Relaxed structures: I4/mmm Gd2BiO2(101) on Pna21 ZnSiN2(010)

3 cells of Gd2BiO2(101) on 3 of ZnSiN2(010), with [11-1] along [101]; the film is strained by −0.5% and −3.3% in the plane and +2.4% along its normal. The learned potential PET-MAD placed the film on the substrate, for up to three pairs of terminations. DFT then relaxed up to 6 Å on each side of the interface, with the rest of the substrate held and the rest of the film rigid, and the same atoms of each slab alone.

The interface (12 Bi, 24 Gd, 72 N, 24 O, 36 Si and 36 Zn atoms), relaxed in r2SCAN+rVV10:
204
Lattice="5.0186 5.2289 0 -10.0373 5.2289 0 0 0 46.08" pbc="T T F"
N -4.268 2.886 6.81
N 0.751 2.887 6.81
N -4.268 8.115 6.81
Zn -5.123 4.562 7.122
Zn -0.104 4.562 7.122
Zn -5.123 9.791 7.122
N -7.034 4.673 7.195
N -2.015 4.673 7.195
N 3.003 4.673 7.195
Si -2.733 3.154 7.295
Si 2.286 3.154 7.295
Si -2.733 8.383 7.295
N -2.016 2.047 8.381
N -7.035 7.276 8.381
N -2.016 7.276 8.381
Zn -0.007 2.131 8.488
Zn -5.026 7.36 8.488
Zn -0.007 7.36 8.488
Si -7.54 5.614 8.552
Si -2.521 5.614 8.552
Si 2.498 5.614 8.552
N -9.273 5.513 8.727
N -4.255 5.513 8.727
N 0.764 5.513 8.727
N -6.764 4.958 9.975
N -1.745 4.958 9.975
N 3.273 4.958 9.975
Si -5.022 4.846 10.137
Si -0.003 4.846 10.137
Si -5.022 10.075 10.137
Zn -2.512 3.071 10.163
Zn 2.506 3.071 10.163
Zn -2.512 8.3 10.163
N -4.546 3.169 10.284
N 0.473 3.169 10.284
N -4.546 8.397 10.284
N 0.478 0.561 11.527
N -4.541 5.79 11.527
N 0.478 5.79 11.527
Si 0 2.233 11.683
Zn -7.528 5.668 11.702
Zn -2.509 5.668 11.702
Zn 2.509 5.668 11.702
Si -5.019 7.462 11.683
Si 0 7.462 11.683
N -1.739 2.323 11.85
N -6.757 7.552 11.85
N -1.739 7.552 11.85
N -4.248 2.906 13.084
N 0.771 2.906 13.084
N -4.248 8.134 13.084
Si -2.513 2.994 13.248
Si 2.506 2.994 13.248
Zn -5.018 4.792 13.244
Zn 0 4.792 13.244
Si -2.513 8.223 13.248
Zn -5.018 10.021 13.244
N -7.052 4.665 13.415
N -2.033 4.665 13.415
N 2.985 4.665 13.415
N -2.033 2.051 14.641
N -7.052 7.28 14.641
N -2.033 7.28 14.641
Zn 0 2.178 14.812
Si -7.531 5.609 14.808
Si -2.513 5.609 14.808
Si 2.506 5.609 14.808
Zn -5.018 7.407 14.812
Zn 0 7.407 14.812
N -9.267 5.52 14.972
N -4.248 5.52 14.972
N 0.771 5.52 14.972
N -6.757 4.938 16.206
N -1.739 4.938 16.206
N 3.28 4.938 16.206
Zn -2.509 3.051 16.366
Zn 2.51 3.051 16.366
Si -5.022 4.849 16.37
Si -0.003 4.849 16.37
Zn -2.509 8.28 16.366
Si -5.022 10.078 16.37
N -4.543 3.178 16.538
N 0.476 3.178 16.538
N -4.543 8.407 16.538
N 0.476 0.563 17.763
N -4.543 5.792 17.763
N 0.476 5.792 17.763
Si -0.003 2.235 17.93
Zn -7.528 5.665 17.934
Zn -2.509 5.665 17.934
Zn 2.51 5.665 17.934
Si -5.022 7.463 17.93
Si -0.003 7.463 17.93
N -1.739 2.323 18.094
N -6.757 7.552 18.094
N -1.739 7.552 18.094
N -4.25 2.899 19.338
N 0.773 2.914 19.327
N -4.25 8.134 19.328
Si -2.512 2.993 19.497
Si 2.511 3 19.502
Zn -5.019 4.786 19.489
Zn 0.004 4.801 19.489
Si -2.513 8.221 19.488
Zn -5.017 10.017 19.487
N -2.032 4.665 19.623
N -7.051 4.667 19.652
N 2.992 4.673 19.665
N -2.029 2.075 20.91
N -7.058 7.291 20.902
N -2.033 7.271 20.867
Zn 0.008 2.179 21.034
Si -7.537 5.617 21.035
Si -2.513 5.597 21.011
Zn -5.023 7.383 21.042
Si 2.513 5.628 21.052
Zn -0.001 7.417 21.082
N -9.274 5.525 21.205
N -4.25 5.486 21.223
N 0.778 5.528 21.209
N -6.779 4.933 22.445
N -1.704 4.881 22.368
N 3.286 4.985 22.471
Si 0.02 4.862 22.621
Zn -2.574 8.298 22.585
Si -5.013 10.082 22.627
Zn -2.536 3.069 22.726
Zn 2.575 3.106 22.712
Si -5.043 4.847 22.657
N -4.582 8.407 22.741
N 0.549 3.205 22.797
N -4.561 3.18 22.866
Zn -2.646 5.659 23.884
N 0.509 0.594 23.997
Si -0.133 2.17 23.979
N -4.563 5.783 24.018
N 0.478 5.799 23.999
Zn -7.584 5.95 23.967
Zn 2.515 5.907 24.086
Si -5.046 7.435 24.127
Si -0.2 7.402 24.131
N -1.888 7.398 24.166
N -1.677 2.483 24.49
N -6.727 7.593 24.451
O -4.342 8.182 25.43
O 0.083 7.74 25.727
O 2.742 5.356 25.964
Gd -2.529 7.432 26.344
Gd 0.639 5.542 26.416
Gd -6.192 8.818 26.496
Gd -1.368 1.827 27.27
Gd -4.541 3.81 27.524
O -6.805 3.786 27.607
O 4.95 5.251 27.629
Gd -7.96 5.665 27.643
O 1.502 7.05 27.783
Bi -1.747 5.091 28.423
Bi 1.517 3.363 28.69
Bi -4.992 6.873 28.762
O -1.509 1.498 29.559
O -4.891 3.237 29.623
O -8.216 4.993 29.651
Gd 4.627 4.867 29.988
Gd 1.32 6.593 30
Gd -2.048 8.344 30.005
Gd -0.769 2.954 31.234
Gd -4.114 4.697 31.234
Gd -7.46 6.44 31.234
O 0.398 1.083 31.551
O -2.947 2.826 31.551
O -6.293 4.569 31.551
Bi 2.22 4.395 32.498
Bi -1.126 6.138 32.498
Bi -4.472 7.881 32.498
O -0.975 2.48 33.44
O -4.321 4.223 33.44
O -7.666 5.966 33.44
Gd 0.193 0.609 33.758
Gd -3.153 2.352 33.758
Gd -6.499 4.095 33.758
Gd -0.244 3.865 34.996
Gd -3.59 5.608 34.996
Gd -6.936 7.351 34.996
O 0.921 2.023 35.321
O -2.425 3.766 35.321
O -5.771 5.509 35.321
Bi 2.716 5.283 36.316
Bi -0.63 7.026 36.316
Bi -3.976 8.769 36.316
O -0.468 3.432 37.19
O -3.814 5.175 37.19
O -7.16 6.918 37.19
Gd 0.684 1.569 37.499
Gd -2.662 3.312 37.499
Gd -6.008 5.055 37.499
Gd 0.118 4.542 38.945
Gd -3.228 6.285 38.945
Gd -6.574 8.028 38.945
O 1.332 2.791 39.219
O -2.014 4.534 39.219
O -5.36 6.277 39.219
Bi 3.088 5.982 39.359
Bi -0.258 7.725 39.359
Bi -3.604 9.468 39.359

The strained slab of I4/mmm Gd2BiO2(101) alone (12 Bi, 24 Gd and 24 O atoms), relaxed in r2SCAN+rVV10:
60
Lattice="5.0186 5.2289 0 -10.0373 5.2289 0 0 0 26.88" pbc="T T F"
O 2.952 5.755 6.643
O -0.393 7.498 6.643
O -3.739 9.241 6.643
Gd 0.814 5.728 7.106
Gd -2.532 7.471 7.106
Gd -5.878 9.214 7.106
Gd -1.319 1.94 8.324
Gd -4.665 3.683 8.324
Gd -8.011 5.426 8.324
O -0.157 0.092 8.622
O -3.503 1.835 8.623
O -6.849 3.578 8.622
Bi 1.622 3.356 9.245
Bi -1.724 5.099 9.245
Bi -5.07 6.842 9.245
O -1.551 1.487 10.477
O -4.896 3.23 10.477
O -8.242 4.973 10.477
Gd 4.617 4.842 10.875
Gd 1.271 6.585 10.875
Gd -2.075 8.328 10.875
Gd -0.787 2.967 12.061
Gd -4.132 4.71 12.061
Gd -7.478 6.452 12.061
O 0.38 1.096 12.377
O -2.965 2.839 12.377
O -6.311 4.582 12.377
Bi 2.202 4.408 13.325
Bi -1.144 6.151 13.325
Bi -4.49 7.894 13.325
O -0.993 2.493 14.267
O -4.339 4.236 14.267
O -7.684 5.979 14.267
Gd 0.174 0.622 14.585
Gd -3.171 2.365 14.585
Gd -6.517 4.108 14.585
Gd -0.262 3.878 15.822
Gd -3.608 5.621 15.822
Gd -6.954 7.364 15.822
O 0.903 2.036 16.148
O -2.443 3.779 16.148
O -5.789 5.522 16.148
Bi 2.698 5.296 17.142
Bi -0.648 7.039 17.142
Bi -3.994 8.782 17.142
O -0.486 3.445 18.016
O -3.832 5.188 18.016
O -7.178 6.931 18.016
Gd 0.666 1.582 18.325
Gd -2.68 3.325 18.325
Gd -6.026 5.068 18.325
Gd 0.1 4.555 19.772
Gd -3.246 6.298 19.772
Gd -6.592 8.041 19.772
O 1.314 2.804 20.046
O -2.032 4.546 20.046
O -5.378 6.289 20.046
Bi 3.07 5.995 20.186
Bi -0.276 7.738 20.186
Bi -3.622 9.481 20.186

The interface (12 Bi, 24 Gd, 72 N, 24 O, 36 Si and 36 Zn atoms), relaxed in r2SCAN+rVV10:
204
Lattice="5.0186 5.2289 0 -10.0373 5.2289 0 0 0 46.08" pbc="T T F"
N -4.268 2.886 6.659
N 0.751 2.887 6.659
N -4.268 8.115 6.659
Zn -5.123 4.562 6.971
Zn -0.104 4.562 6.971
N -7.034 4.673 7.044
N -2.015 4.673 7.044
N 3.003 4.673 7.044
Zn -5.123 9.791 6.971
Si -2.733 3.154 7.143
Si 2.286 3.154 7.143
Si -2.733 8.383 7.143
N -2.016 2.047 8.23
N -7.035 7.276 8.23
N -2.016 7.276 8.23
Zn -0.007 2.131 8.337
Zn -5.026 7.36 8.337
Zn -0.007 7.36 8.337
Si -7.54 5.614 8.401
Si -2.521 5.614 8.401
Si 2.498 5.614 8.401
N -9.273 5.513 8.575
N -4.255 5.513 8.575
N 0.764 5.513 8.575
N -6.764 4.958 9.824
N -1.745 4.958 9.824
N 3.273 4.958 9.824
Zn -2.512 3.071 10.012
Zn 2.506 3.071 10.012
Si -5.022 4.846 9.986
Si -0.003 4.846 9.986
Zn -2.512 8.3 10.012
Si -5.022 10.075 9.986
N -4.546 3.169 10.133
N 0.473 3.169 10.133
N -4.546 8.397 10.133
N 0.478 0.561 11.375
N -4.541 5.79 11.375
N 0.478 5.79 11.375
Si 0 2.233 11.532
Si -5.019 7.462 11.532
Si 0 7.462 11.532
Zn -7.528 5.668 11.551
Zn -2.509 5.668 11.551
Zn 2.509 5.668 11.551
N -1.739 2.323 11.699
N -6.757 7.552 11.699
N -1.739 7.552 11.699
N -4.248 2.906 12.933
N 0.771 2.906 12.933
N -4.248 8.134 12.933
Si -2.513 2.994 13.097
Si 2.506 2.994 13.097
Zn -5.018 4.792 13.093
Zn 0 4.792 13.093
Si -2.513 8.223 13.097
Zn -5.018 10.021 13.093
N -7.052 4.665 13.264
N -2.033 4.665 13.264
N 2.985 4.665 13.264
N -2.033 2.051 14.49
N -7.052 7.28 14.49
N -2.033 7.28 14.49
Zn 0 2.178 14.661
Si -7.531 5.609 14.657
Si -2.513 5.609 14.657
Si 2.506 5.609 14.657
Zn -5.018 7.407 14.661
Zn 0 7.407 14.661
N -9.267 5.52 14.821
N -4.248 5.52 14.821
N 0.771 5.52 14.821
N -6.757 4.938 16.055
N -1.739 4.938 16.055
N 3.28 4.938 16.055
Zn -2.509 3.051 16.215
Zn 2.51 3.051 16.215
Si -5.022 4.849 16.219
Si -0.003 4.849 16.219
Zn -2.509 8.28 16.215
Si -5.022 10.078 16.219
N -4.543 3.178 16.386
N 0.476 3.178 16.386
N -4.543 8.407 16.386
N 0.476 0.563 17.612
N -4.543 5.792 17.612
N 0.476 5.792 17.612
Si -0.003 2.235 17.779
Zn -7.528 5.665 17.783
Zn -2.509 5.665 17.783
Zn 2.51 5.665 17.783
Si -5.022 7.463 17.779
Si -0.003 7.463 17.779
N -1.739 2.323 17.943
N -6.757 7.552 17.943
N -1.739 7.552 17.943
N -4.249 2.901 19.186
N 0.768 2.909 19.184
N -4.249 8.136 19.175
Si -2.51 2.996 19.346
Si 2.506 2.998 19.341
Zn -5.023 4.786 19.33
Zn 0.007 4.793 19.328
Si -2.514 8.221 19.337
Zn -5.018 10.026 19.343
N -7.059 4.665 19.489
N -2.026 4.667 19.485
N 2.993 4.672 19.532
N -7.049 7.27 20.717
N -2.033 7.277 20.727
N -2.029 2.081 20.757
Zn 0.011 2.197 20.946
Si -7.547 5.602 20.877
Si -2.509 5.603 20.871
Si 2.515 5.639 20.919
Zn -5.021 7.384 20.876
Zn 0.001 7.416 20.926
N 0.777 5.532 21.046
N -9.283 5.534 21.07
N -4.244 5.481 21.058
N -6.767 4.876 22.253
N -1.698 4.925 22.256
Zn 2.504 3.122 22.402
Si 0.043 4.846 22.446
N 3.249 5.022 22.373
Si -5.038 4.836 22.481
Zn -2.573 8.263 22.468
Si -5.048 10.104 22.494
Zn -2.448 3.061 22.559
N -4.587 8.422 22.581
N -4.528 3.179 22.726
N 0.543 3.202 22.703
Zn -2.664 5.626 23.805
Zn -7.653 5.73 23.808
N -4.579 5.807 23.819
N 0.498 5.819 23.843
N 0.469 0.526 23.886
Si -5.173 7.398 23.853
N -6.855 7.445 23.998
Si -0.18 7.418 23.988
Si 0.063 2.172 24.09
Zn 2.502 6.103 24.07
N -1.867 7.45 24.138
N -1.573 2.581 24.291
O -4.798 8.087 25.329
O 0.847 2.746 25.56
Gd -0.458 4.587 25.648
Gd 3.117 3.373 25.873
O -2.499 5.062 26.018
Gd -3.025 7.187 26.149
Bi -4.969 2.629 26.747
Bi 2.604 6.231 27.19
Bi -3.96 9.832 27.764
O -0.507 4.241 27.891
O -7.158 7.668 27.893
O -3.942 6.169 28.021
Gd -2.72 4.292 28.15
Gd 0.626 2.403 28.2
Gd -6.046 5.815 28.49
Gd 0.193 5.592 29.631
Gd 3.483 3.885 29.683
Gd -3.172 7.406 29.765
O 1.286 3.667 29.947
O -2 5.535 29.93
O -5.407 7.228 30.033
Bi -2.007 1.925 30.899
Bi -5.079 3.529 30.876
Bi -8.59 5.357 30.949
O 3.263 3.423 31.895
O -0.082 5.166 31.895
O -3.428 6.909 31.895
Gd 1.085 3.294 32.213
Gd -2.261 5.037 32.213
Gd -5.606 6.78 32.213
Gd 3.98 4.827 33.51
Gd 0.634 6.57 33.51
Gd -2.711 8.313 33.51
O 1.801 4.699 33.827
O -1.545 6.442 33.827
O -4.89 8.185 33.827
Bi -1.396 2.782 34.774
Bi -4.742 4.525 34.774
Bi -8.087 6.268 34.774
O 3.756 4.372 35.702
O 0.41 6.114 35.702
O -2.936 7.857 35.702
Gd 1.542 4.216 35.941
Gd -1.804 5.959 35.941
Gd -5.15 7.702 35.941
Gd -0.592 0.422 37.419
Gd -3.938 2.165 37.419
Gd -7.284 3.908 37.419
O 2.245 5.551 37.602
O -1.101 7.294 37.602
O -4.446 9.037 37.602
Bi -0.998 3.553 38.359
Bi -4.344 5.296 38.359
Bi -7.69 7.039 38.359
Gd 1.894 4.878 39.561
O 4.03 4.901 39.601
Gd -1.452 6.621 39.561
O 0.684 6.644 39.601
Gd -4.798 8.364 39.561
O -2.662 8.387 39.601

The strained slab of I4/mmm Gd2BiO2(101) alone (12 Bi, 24 Gd and 24 O atoms), relaxed in r2SCAN+rVV10:
60
Lattice="5.0186 5.2289 0 -10.0373 5.2289 0 0 0 26.88" pbc="T T F"
O 0.981 3.117 6.634
O -2.364 4.86 6.634
Gd -0.206 4.924 6.635
O -5.71 6.603 6.634
Gd -3.551 6.667 6.635
Gd -6.897 8.41 6.635
Bi 2.677 6.246 7.739
Bi -0.669 7.989 7.739
Bi -4.015 9.732 7.739
O -0.548 4.271 8.641
O -3.893 6.014 8.641
O -7.239 7.757 8.641
Gd 0.6 2.395 8.813
Gd -2.746 4.138 8.813
Gd -6.092 5.881 8.813
Gd 3.519 3.901 10.287
Gd 0.174 5.644 10.287
Gd -3.172 7.387 10.287
O 1.301 3.729 10.563
O -2.045 5.472 10.563
O -5.39 7.215 10.563
Bi -1.885 1.868 11.584
Bi -5.231 3.611 11.584
Bi -8.576 5.354 11.584
O 3.263 3.414 12.467
O -0.083 5.157 12.467
O -3.428 6.9 12.467
Gd 1.085 3.286 12.785
Gd -2.261 5.029 12.785
Gd -5.607 6.772 12.785
Gd 3.98 4.818 14.082
Gd 0.634 6.561 14.082
Gd -2.712 8.304 14.082
O 1.801 4.69 14.399
O -1.545 6.433 14.399
O -4.891 8.176 14.399
Bi -1.396 2.774 15.346
Bi -4.742 4.517 15.346
Bi -8.088 6.26 15.346
O 3.755 4.363 16.274
O 0.409 6.106 16.274
O -2.936 7.849 16.274
Gd 1.541 4.208 16.513
Gd -1.805 5.951 16.513
Gd -5.15 7.694 16.513
Gd -0.592 0.414 17.991
Gd -3.938 2.157 17.991
Gd -7.284 3.9 17.991
O 2.245 5.542 18.174
O -1.101 7.285 18.174
O -4.447 9.028 18.174
Bi -0.999 3.545 18.931
Bi -4.344 5.288 18.931
Bi -7.69 7.031 18.931
Gd 1.894 4.869 20.133
Gd -1.452 6.612 20.133
Gd -4.798 8.355 20.133
O 4.03 4.893 20.173
O 0.684 6.636 20.173
O -2.662 8.379 20.173
